Relaxed structures from a DFT study of Cu vacancy in Cu (Fm-3m)

They can include metastable forms and reference structures, such as a clean host or a free molecule. Learned potentials proposed many of the starting structures, and made any amorphous part.

A periodic cell (Cu215), relaxed in r2SCAN:
215
Lattice="0 10.7276 10.7276 10.7276 0 10.7276 10.7276 10.7276 0" pbc="T T T"
Cu 1.767 1.767 0
Cu 3.574 3.574 0
Cu 5.364 5.364 0
Cu 7.154 7.154 0
Cu 8.961 8.961 0
Cu 1.767 0 1.767
Cu 0 1.767 1.767
Cu 5.362 3.574 1.787
Cu 3.574 5.362 1.787
Cu 7.154 5.366 1.787
Cu 5.366 7.154 1.787
Cu 10.728 8.961 1.767
Cu 8.961 10.728 1.767
Cu 3.574 0 3.574
Cu 5.362 1.787 3.574
Cu 0 3.574 3.574
Cu 3.572 3.572 3.572
Cu 7.152 3.576 3.576
Cu 1.787 5.362 3.574
Cu 5.364 5.364 3.575
Cu 8.941 5.366 3.574
Cu 3.576 7.152 3.576
Cu 7.155 7.155 3.572
Cu 10.728 7.154 3.574
Cu 5.366 8.941 3.574
Cu 8.946 8.946 3.568
Cu 12.51 8.946 3.568
Cu 7.154 10.728 3.574
Cu 10.728 10.728 3.564
Cu 8.946 12.51 3.568
Cu 12.51 12.51 3.568
Cu 5.364 0 5.364
Cu 3.574 1.787 5.362
Cu 7.154 1.787 5.366
Cu 1.787 3.574 5.362
Cu 5.364 3.575 5.364
Cu 8.941 3.574 5.366
Cu 0 5.364 5.364
Cu 3.575 5.364 5.364
Cu 7.153 5.364 5.364
Cu 10.728 5.364 5.364
Cu 1.787 7.154 5.366
Cu 5.364 7.153 5.364
Cu 8.941 7.154 5.362
Cu 12.514 7.154 5.362
Cu 3.574 8.941 5.366
Cu 7.154 8.941 5.362
Cu 10.728 8.942 5.364
Cu 14.302 8.941 5.362
Cu 5.364 10.728 5.364
Cu 8.942 10.728 5.364
Cu 12.513 10.728 5.364
Cu 7.154 12.514 5.362
Cu 10.728 12.513 5.364
Cu 8.941 14.302 5.362
Cu 7.154 0 7.154
Cu 5.366 1.787 7.154
Cu 3.576 3.576 7.152
Cu 7.155 3.572 7.155
Cu 10.728 3.574 7.154
Cu 1.787 5.366 7.154
Cu 5.364 5.364 7.153
Cu 8.941 5.362 7.154
Cu 12.514 5.362 7.154
Cu 0 7.154 7.154
Cu 3.572 7.155 7.155
Cu 7.152 7.152 7.152
Cu 10.728 7.152 7.152
Cu 14.304 7.152 7.152
Cu 5.362 8.941 7.154
Cu 8.94 8.94 7.152
Cu 12.516 8.94 7.152
Cu 16.093 8.941 7.154
Cu 3.574 10.728 7.154
Cu 7.152 10.728 7.152
Cu 10.728 10.728 7.153
Cu 14.303 10.728 7.152
Cu 5.362 12.514 7.154
Cu 8.94 12.516 7.152
Cu 12.516 12.516 7.152
Cu 7.152 14.304 7.152
Cu 10.728 14.303 7.152
Cu 8.941 16.093 7.154
Cu 5.366 3.574 8.941
Cu 8.946 3.568 8.946
Cu 12.51 3.568 8.946
Cu 3.574 5.366 8.941
Cu 7.154 5.362 8.941
Cu 10.728 5.364 8.942
Cu 14.302 5.362 8.941
Cu 5.362 7.154 8.941
Cu 8.94 7.152 8.94
Cu 12.516 7.152 8.94
Cu 16.093 7.154 8.941
Cu 3.568 8.946 8.946
Cu 7.152 8.94 8.94
Cu 10.728 8.94 8.94
Cu 14.303 8.94 8.94
Cu 17.887 8.946 8.946
Cu 5.364 10.728 8.942
Cu 8.94 10.728 8.94
Cu 12.516 10.728 8.94
Cu 16.092 10.728 8.942
Cu 3.568 12.51 8.946
Cu 7.152 12.516 8.94
Cu 10.728 12.516 8.94
Cu 14.303 12.516 8.94
Cu 17.887 12.51 8.946
Cu 5.362 14.302 8.941
Cu 8.94 14.303 8.94
Cu 12.516 14.303 8.94
Cu 7.154 16.093 8.941
Cu 10.728 16.092 8.942
Cu 8.946 17.887 8.946
Cu 12.51 17.887 8.946
Cu 8.961 0 8.961
Cu 10.728 1.767 8.961
Cu 0 8.961 8.961
Cu 1.767 10.728 8.961
Cu 8.961 1.767 10.728
Cu 7.154 3.574 10.728
Cu 10.728 3.564 10.728
Cu 5.364 5.364 10.728
Cu 8.942 5.364 10.728
Cu 12.513 5.364 10.728
Cu 3.574 7.154 10.728
Cu 7.152 7.152 10.728
Cu 10.728 7.153 10.728
Cu 14.303 7.152 10.728
Cu 5.364 8.942 10.728
Cu 8.94 8.94 10.728
Cu 12.516 8.94 10.728
Cu 16.092 8.942 10.728
Cu 1.767 8.961 10.728
Cu 3.564 10.728 10.728
Cu 7.153 10.728 10.728
Cu 10.728 10.728 10.728
Cu 14.302 10.728 10.728
Cu 17.891 10.728 10.728
Cu 5.364 12.513 10.728
Cu 8.94 12.516 10.728
Cu 12.516 12.516 10.728
Cu 16.092 12.513 10.728
Cu 7.152 14.303 10.728
Cu 10.728 14.302 10.728
Cu 14.303 14.303 10.728
Cu 8.942 16.092 10.728
Cu 12.513 16.092 10.728
Cu 10.728 17.891 10.728
Cu 8.946 3.568 12.51
Cu 12.51 3.568 12.51
Cu 7.154 5.362 12.514
Cu 10.728 5.364 12.513
Cu 5.362 7.154 12.514
Cu 8.94 7.152 12.516
Cu 12.516 7.152 12.516
Cu 3.568 8.946 12.51
Cu 7.152 8.94 12.516
Cu 10.728 8.94 12.516
Cu 14.303 8.94 12.516
Cu 17.887 8.946 12.51
Cu 5.364 10.728 12.513
Cu 8.94 10.728 12.516
Cu 12.516 10.728 12.516
Cu 16.092 10.728 12.513
Cu 3.568 12.51 12.51
Cu 7.152 12.516 12.516
Cu 10.728 12.516 12.516
Cu 14.303 12.516 12.516
Cu 17.887 12.51 12.51
Cu 8.94 14.303 12.516
Cu 12.516 14.303 12.516
Cu 16.093 14.302 12.514
Cu 10.728 16.092 12.513
Cu 14.302 16.093 12.514
Cu 8.946 17.887 12.51
Cu 12.51 17.887 12.51
Cu 8.941 5.362 14.302
Cu 7.152 7.152 14.304
Cu 10.728 7.152 14.303
Cu 5.362 8.941 14.302
Cu 8.94 8.94 14.303
Cu 12.516 8.94 14.303
Cu 7.152 10.728 14.303
Cu 10.728 10.728 14.302
Cu 14.303 10.728 14.303
Cu 8.94 12.516 14.303
Cu 12.516 12.516 14.303
Cu 16.093 12.514 14.302
Cu 10.728 14.303 14.303
Cu 14.304 14.304 14.304
Cu 17.883 14.3 14.3
Cu 12.514 16.093 14.302
Cu 16.091 16.091 14.302
Cu 14.3 17.883 14.3
Cu 8.941 7.154 16.093
Cu 7.154 8.941 16.093
Cu 10.728 8.942 16.092
Cu 8.942 10.728 16.092
Cu 12.513 10.728 16.092
Cu 10.728 12.513 16.092
Cu 14.302 12.514 16.093
Cu 12.514 14.302 16.093
Cu 16.091 14.302 16.091
Cu 14.302 16.091 16.091
Cu 17.88 16.091 16.091
Cu 16.091 17.88 16.091
Cu 8.946 8.946 17.887
Cu 12.51 8.946 17.887
Cu 10.728 10.728 17.891
Cu 8.946 12.51 17.887
Cu 12.51 12.51 17.887
Cu 14.3 14.3 17.883
Cu 16.091 16.091 17.88
Cu 17.883 17.883 17.883
